Relaxed structures from a DFT study of the aqueous cleavage of the In-N bond of In(OH)F(H2O)-NHIn(OH)2(H2O) (a cluster model of InN) by F⁻; 3 further explicit waters

They can include metastable forms and fragments. Learned potentials proposed many of the starting structures.

The reactants' complex (2 F, 14 H, 2 In, 1 N and 8 O atoms, charge -1, singlet), relaxed in B3LYP-D4 in a continuum of water:
27
pbc="F F F"
O -1.044 1.449 0.951
In 0.593 0.462 1.802
O 1.219 1.114 3.642
O 0.132 -1.574 1.812
N 1.914 0.534 0.075
In 0.892 -0.017 -1.75
O -1.248 0.383 -1.436
O 1.459 -0.891 -3.515
F 1.046 1.945 -2.519
F -2.191 -1.959 -1.333
O 0.082 3.518 -0.529
O 0.348 -2.074 -0.822
O -2.543 -2.008 1.314
H -1.791 1.555 1.559
H 1.412 2.063 3.596
H 0.614 -2.066 2.493
H -1.317 0.789 -0.514
H 2.706 -0.095 0.238
H -1.73 -0.509 -1.402
H 1.427 -1.854 -3.415
H 2.312 1.471 -0.042
H -0.359 2.844 0.038
H 0.442 2.995 -1.281
H -0.618 -2.195 -1.055
H 0.34 -1.999 0.176
H -1.604 -1.873 1.586
H -2.492 -2.01 0.328

The products' complex (2 F, 14 H, 2 In, 1 N and 8 O atoms, charge -1, singlet), relaxed in B3LYP-D4 in a continuum of water:
27
pbc="F F F"
O -0.496 1.561 1.386
In 0.76 0.028 2.052
O 1.543 0.444 3.907
O -0.133 -1.827 1.84
N 2.252 0.233 0.463
In -0.554 -0.205 -2.309
O -1.773 0.506 -0.619
O -1.433 0.113 -4.155
F 0.309 1.726 -2.385
F -1.521 -2.099 -2.042
O 1.08 3.111 -0.254
O 1.298 -1.031 -1.843
O -2.431 -1.889 0.439
H -1.108 1.864 2.073
H 1.528 -0.361 4.448
H -0.153 -2.288 2.692
H -1.271 0.982 0.126
H 3.18 -0.102 0.73
H -2.165 -0.293 -0.168
H -1.956 -0.669 -4.39
H 2.329 1.227 0.213
H 0.828 2.633 -1.081
H 0.505 2.687 0.423
H 1.181 -1.98 -1.687
H 1.94 -0.28 -0.398
H -2.133 -2.175 -0.458
H -1.606 -1.916 0.996

An intermediate (2 F, 14 H, 2 In, 1 N and 8 O atoms, charge -1, singlet), relaxed in B3LYP-D4 in a continuum of water:
27
pbc="F F F"
O 1.871 2.503 3.209
In 0.857 1.689 1.614
O 0.226 -0.235 2.168
O -0.828 2.735 0.943
N 1.767 1.371 -0.314
In 0.597 0.1 -1.713
O -1.397 0.798 -0.779
O -0.672 -1.284 -2.711
F 0.357 1.671 -3.094
F 2.334 -0.644 -2.654
O -1.384 -2.915 -0.803
O 0.879 -1.528 -0.054
O -2.181 -1.02 1.114
H 2.161 3.4 2.982
H 0.565 -0.508 3.034
H -1.484 2.847 1.648
H -1.281 1.601 -0.187
H 2.691 0.943 -0.201
H -1.76 0.11 -0.163
H -0.157 -1.745 -3.39
H 1.935 2.275 -0.763
H -1.178 -2.364 -1.629
H -1.461 -3.837 -1.087
H 0.178 -2.204 -0.201
H 0.68 -1.137 0.847
H -1.346 -0.807 1.602
H -1.972 -1.815 0.58

A reactant or product on its own (1 F, 8 H, 2 In, 1 N and 5 O atoms, singlet), relaxed in B3LYP-D4 in a continuum of water:
17
pbc="F F F"
O -2.127 -0.376 -2.647
In -0.504 0.228 -1.556
O 1.014 1.348 -2.352
O -1.374 1.549 -0.029
N 0.334 -1.33 -0.322
In 0.811 -0.813 1.726
O -0.385 0.831 2.179
O 2.775 -0.462 2.188
F 0.061 -2.357 2.845
H -2.226 0.202 -3.419
H 0.667 1.909 -3.063
H -2.342 1.48 0.02
H -1.002 1.314 0.916
H 1.187 -1.676 -0.775
H -0.315 -2.125 -0.31
H 3.305 -1.244 1.97
H 0.121 1.525 2.629

A reactant or product on its own (2 F, 3 H, 1 In and 2 O atoms, singlet), relaxed in B3LYP-D4 in a continuum of water:
8
pbc="F F F"
O -0.623 -0.025 -2.061
In 0.556 -0.021 -0.42
O -0.784 -0.471 1.276
F 1.529 1.62 0.23
F 1.803 -1.582 -0.152
H -0.661 0.872 -2.428
H -0.333 -0.58 2.133
H -1.487 0.187 1.423
